Relaxed structures: P63mc CdSe(10-10) on Fm-3m Xe(100)

3 cells of CdSe(10-10) on 5 of Xe(100), with [1-210] along [011]; the film is strained by +2.3% and +0.0% in the plane and −1.1% along its normal. The learned potential PET-MAD placed the film on the substrate, for up to three pairs of terminations. DFT then relaxed up to 6 Å on each side of the interface, with the rest of the substrate held and the rest of the film rigid, and the same atoms of each slab alone.

The interface (36 Cd, 36 Se and 30 Xe atoms), relaxed in r2SCAN+rVV10:
102
Lattice="4.3282 0 0 0 21.6408 0 0 0 53.76" pbc="T T F"
Xe 2.141 2.17 7.455
Xe 2.141 6.498 7.455
Xe 2.141 10.826 7.455
Xe 2.141 15.155 7.455
Xe 2.141 19.483 7.455
Xe 4.317 4.323 10.614
Xe 4.317 8.651 10.614
Xe 4.317 12.979 10.614
Xe 4.317 17.308 10.614
Xe 4.317 21.636 10.614
Xe 2.164 2.164 13.733
Xe 2.164 6.492 13.733
Xe 2.164 10.82 13.733
Xe 2.164 15.149 13.733
Xe 2.164 19.477 13.733
Xe 0 0 16.794
Xe 0 4.328 16.794
Xe 0 8.656 16.794
Xe 0 12.985 16.794
Xe 0 17.313 16.794
Xe 2.223 2.092 19.942
Xe 2.195 6.525 19.933
Xe 2.222 15.171 19.914
Xe 2.208 10.783 19.994
Xe 2.224 19.483 20.045
Xe 0.092 4.298 22.871
Xe 0.109 13.045 22.989
Xe 0.065 17.261 23.164
Xe 0.11 0.01 23.405
Xe 0.075 8.642 23.369
Se 2.308 4.686 26.239
Se 2.309 11.86 26.223
Se 2.309 19.117 26.217
Cd 2.312 2.27 27.002
Cd 2.312 9.458 27.024
Cd 2.312 16.701 26.993
Cd 0.145 12.576 27.525
Cd 0.146 19.805 27.533
Se 0.148 0.912 27.594
Cd 0.144 5.366 27.553
Se 0.147 8.107 27.619
Se 0.148 15.333 27.577
Cd 0.152 1.793 30.117
Se 0.151 4.462 30.08
Cd 0.152 9.018 30.129
Se 0.151 11.687 30.065
Cd 0.152 16.217 30.106
Se 0.151 18.892 30.064
Se 2.316 0.833 31.294
Cd 2.315 5.371 31.3
Se 2.316 8.047 31.294
Cd 2.315 12.585 31.3
Se 2.316 15.26 31.294
Cd 2.315 19.798 31.3
Cd 2.315 1.764 33.777
Se 2.316 4.438 33.783
Cd 2.315 8.977 33.777
Se 2.316 11.652 33.783
Cd 2.315 16.191 33.777
Se 2.316 18.865 33.783
Se 0.152 0.833 35.003
Cd 0.151 5.371 35.009
Se 0.152 8.047 35.003
Cd 0.151 12.585 35.009
Se 0.152 15.26 35.003
Cd 0.151 19.798 35.009
Cd 0.151 1.764 37.486
Se 0.152 4.438 37.492
Cd 0.151 8.977 37.486
Se 0.152 11.652 37.492
Cd 0.151 16.191 37.486
Se 0.152 18.865 37.492
Se 2.316 0.833 38.712
Cd 2.315 5.371 38.718
Se 2.316 8.047 38.712
Cd 2.315 12.585 38.718
Se 2.316 15.26 38.712
Cd 2.315 19.798 38.718
Cd 2.315 1.764 41.195
Se 2.316 4.438 41.201
Cd 2.315 8.977 41.195
Se 2.316 11.652 41.201
Cd 2.315 16.191 41.195
Se 2.316 18.865 41.201
Se 0.151 0.863 42.434
Cd 0.153 5.408 42.374
Se 0.151 8.077 42.434
Cd 0.153 12.622 42.374
Se 0.151 15.29 42.434
Cd 0.153 19.835 42.374
Se 0.151 4.52 44.893
Se 0.151 11.734 44.893
Se 0.151 18.947 44.893
Cd 0.155 1.767 44.968
Cd 0.155 8.98 44.968
Cd 0.155 16.194 44.968
Cd 2.316 5.887 45.476
Cd 2.316 13.101 45.476
Cd 2.316 20.314 45.476
Se 2.318 1.07 46.286
Se 2.318 8.284 46.286
Se 2.318 15.497 46.286

The strained slab of P63mc CdSe(10-10) alone (36 Cd and 36 Se atoms), relaxed in r2SCAN+rVV10:
72
Lattice="4.3282 0 0 0 21.6408 0 0 0 33.6" pbc="T T F"
Se 2.321 4.669 6.765
Se 2.324 11.879 6.763
Se 2.325 19.095 6.764
Cd 2.322 2.274 7.577
Cd 2.32 9.486 7.575
Cd 2.322 16.701 7.575
Cd 0.158 5.37 8.077
Cd 0.16 12.583 8.075
Cd 0.161 19.797 8.077
Se 0.157 0.909 8.152
Se 0.156 8.124 8.155
Se 0.156 15.337 8.153
Se 0.156 4.466 10.613
Se 0.156 11.681 10.612
Se 0.156 18.893 10.612
Cd 0.158 1.797 10.672
Cd 0.158 9.012 10.673
Cd 0.158 16.224 10.672
Se 2.321 0.826 11.844
Se 2.321 8.04 11.844
Se 2.321 15.253 11.844
Cd 2.321 5.364 11.85
Cd 2.321 12.578 11.85
Cd 2.321 19.791 11.85
Cd 2.321 1.757 14.327
Se 2.321 4.431 14.334
Cd 2.321 8.97 14.327
Se 2.321 11.645 14.334
Cd 2.321 16.184 14.327
Se 2.321 18.859 14.334
Se 0.157 0.826 15.553
Cd 0.156 5.364 15.559
Se 0.157 8.04 15.553
Cd 0.156 12.578 15.559
Se 0.157 15.253 15.553
Cd 0.156 19.791 15.559
Cd 0.157 1.757 18.036
Se 0.157 4.431 18.043
Cd 0.157 8.97 18.036
Se 0.157 11.645 18.043
Cd 0.157 16.184 18.036
Se 0.157 18.859 18.043
Se 2.321 0.826 19.262
Cd 2.321 5.364 19.268
Se 2.321 8.04 19.262
Cd 2.321 12.578 19.268
Se 2.321 15.253 19.262
Cd 2.321 19.791 19.268
Cd 2.321 1.757 21.745
Cd 2.321 8.97 21.745
Cd 2.321 16.184 21.745
Se 2.321 4.431 21.752
Se 2.321 11.645 21.752
Se 2.321 18.859 21.752
Cd 0.158 5.401 22.924
Cd 0.158 12.615 22.924
Cd 0.158 19.828 22.924
Se 0.156 0.856 22.985
Se 0.156 8.07 22.985
Se 0.156 15.283 22.985
Se 0.156 4.513 25.444
Se 0.156 11.727 25.444
Se 0.156 18.941 25.444
Cd 0.16 1.76 25.518
Cd 0.16 8.974 25.518
Cd 0.16 16.187 25.518
Cd 2.321 5.88 26.027
Cd 2.321 13.094 26.027
Cd 2.321 20.307 26.027
Se 2.324 1.064 26.837
Se 2.324 8.277 26.837
Se 2.324 15.491 26.837
